Relaxed structures: Al2TeSe4

In Al2TeSe4, a fraction x of the Al atoms was replaced by Ga. Every composition used one cell of 7 atoms with 2 of these sites, and the atoms and the lattice relaxed.

Al2TeSe4 (I4/m), relaxed in HSE06 (VASP):
{"group": "I4/m", "cell": {"a": 7.693, "c": 6.368}, "sites": [["Al", "4d", 0, 0.5, 0.25], ["Se", "8h", 0.161, 0.6713, 0], ["Te", "2a", 0, 0, 0]]}

Al2TeSe4 (I4/m), relaxed in PBEsol (VASP):
{"group": "I4/m", "cell": {"a": 7.441, "c": 6.349}, "sites": [["Al", "4d", 0, 0.5, 0.25], ["Se", "8h", 0.1669, 0.3195, 0.5], ["Te", "2a", 0, 0, 0]]}

Al2TeSe4 (I4/m), relaxed in LDA (GPAW):
{"group": "I4/m", "cell": {"a": 7.321, "c": 6.295}, "sites": [["Al", "4d", 0, 0.5, 0.25], ["Se", "8h", 0.1659, 0.3152, 0.5], ["Te", "2a", 0, 0, 0]]}

Al2TeSe4 (I4/m), relaxed in r2SCAN+D3(BJ) (GPAW):
{"group": "I4/m", "cell": {"a": 7.518, "c": 6.346}, "sites": [["Al", "4d", 0, 0.5, 0.25], ["Se", "8h", 0.1668, 0.326, 0.5], ["Te", "2a", 0, 0, 0]]}

Al2TeSe4 (I4/m), relaxed in MS-B86bl (VASP):
{"group": "I4/m", "cell": {"a": 7.89, "c": 6.436}, "sites": [["Al", "4d", 0, 0.5, 0.25], ["Se", "8h", 0.1515, 0.3268, 0], ["Te", "2a", 0, 0, 0]]}

Al2TeSe4 (I4/m), relaxed in sX-LDA (VASP):
{"group": "I4/m", "cell": {"a": 7.414, "c": 6.275}, "sites": [["Al", "4d", 0, 0.5, 0.25], ["Se", "8h", 0.1677, 0.3264, 0.5], ["Te", "2a", 0, 0, 0]]}

Al2TeSe4 (I4/m), relaxed in PBEsol+D3(BJ) (SIESTA):
{"group": "I4/m", "cell": {"a": 7.257, "c": 6.318}, "sites": [["Al", "4d", 0, 0.5, 0.25], ["Se", "8h", 0.1621, 0.3046, 0.5], ["Te", "2a", 0, 0, 0]]}

AlGaTeSe4 (I-4), relaxed in PBEsol (VASP):
{"group": "I-4", "cell": {"a": 7.437, "c": 6.364}, "sites": [["Al", "2d", 0, 0.5, 0.75], ["Ga", "2c", 0, 0.5, 0.25], ["Se", "8g", 0.1674, 0.3185, 0.501], ["Te", "2a", 0, 0, 0]]}

AlGaTeSe4 (I-4), relaxed in r2SCAN (VASP):
{"group": "I-4", "cell": {"a": 7.664, "c": 6.398}, "sites": [["Al", "2d", 0, 0.5, 0.75], ["Ga", "2c", 0, 0.5, 0.25], ["Se", "8g", 0.1666, 0.6693, 0.9982], ["Te", "2a", 0, 0, 0]]}

AlGaTeSe4 (I-4), relaxed in LDA (GPAW):
{"group": "I-4", "cell": {"a": 7.313, "c": 6.311}, "sites": [["Al", "2d", 0, 0.5, 0.75], ["Ga", "2c", 0, 0.5, 0.25], ["Se", "8g", 0.1666, 0.3134, 0.5016], ["Te", "2a", 0, 0, 0]]}

AlGaTeSe4 (I-4), relaxed in r2SCAN+D3(BJ) (GPAW):
{"group": "I-4", "cell": {"a": 7.501, "c": 6.372}, "sites": [["Al", "2d", 0, 0.5, 0.75], ["Ga", "2c", 0, 0.5, 0.25], ["Se", "8g", 0.1673, 0.3239, 0.5017], ["Te", "2a", 0, 0, 0]]}

AlGaTeSe4 (I-4), relaxed in MS-B86bl (VASP):
{"group": "I-4", "cell": {"a": 7.85, "c": 6.471}, "sites": [["Al", "2d", 0, 0.5, 0.75], ["Ga", "2c", 0, 0.5, 0.25], ["Se", "8g", 0.1547, 0.6731, 0.9982], ["Te", "2a", 0, 0, 0]]}

AlGaTeSe4 (I-4), relaxed in sX-LDA (VASP):
{"group": "I-4", "cell": {"a": 7.409, "c": 6.316}, "sites": [["Al", "2d", 0, 0.5, 0.75], ["Ga", "2c", 0, 0.5, 0.25], ["Se", "8g", 0.1684, 0.3247, 0.5027], ["Te", "2a", 0, 0, 0]]}

AlGaTeSe4 (I-4), relaxed in PBEsol+D3(BJ) (SIESTA):
{"group": "I-4", "cell": {"a": 7.256, "c": 6.332}, "sites": [["Al", "2d", 0, 0.5, 0.75], ["Ga", "2c", 0, 0.5, 0.25], ["Se", "8g", 0.1626, 0.303, 0.5016], ["Te", "2a", 0, 0, 0]]}

Ga2TeSe4 (I4/m), relaxed in PBEsol (VASP):
{"group": "I4/m", "cell": {"a": 7.431, "c": 6.389}, "sites": [["Ga", "4d", 0, 0.5, 0.25], ["Se", "8h", 0.1676, 0.3176, 0.5], ["Te", "2a", 0, 0, 0]]}

Ga2TeSe4 (I4/m), relaxed in r2SCAN (VASP):
{"group": "I4/m", "cell": {"a": 7.642, "c": 6.435}, "sites": [["Ga", "4d", 0, 0.5, 0.25], ["Se", "8h", 0.1686, 0.6693, 0], ["Te", "2a", 0, 0, 0]]}

Ga2TeSe4 (I4/m), relaxed in MS-B86bl (VASP):
{"group": "I4/m", "cell": {"a": 7.831, "c": 6.508}, "sites": [["Ga", "4d", 0, 0.5, 0.25], ["Se", "8h", 0.1562, 0.6733, 0], ["Te", "2a", 0, 0, 0]]}

Ga2TeSe4 (I4/m), relaxed in PBEsol+D3(BJ) (SIESTA):
{"group": "I4/m", "cell": {"a": 7.251, "c": 6.353}, "sites": [["Ga", "4d", 0, 0.5, 0.25], ["Se", "8h", 0.1629, 0.3013, 0.5], ["Te", "2a", 0, 0, 0]]}
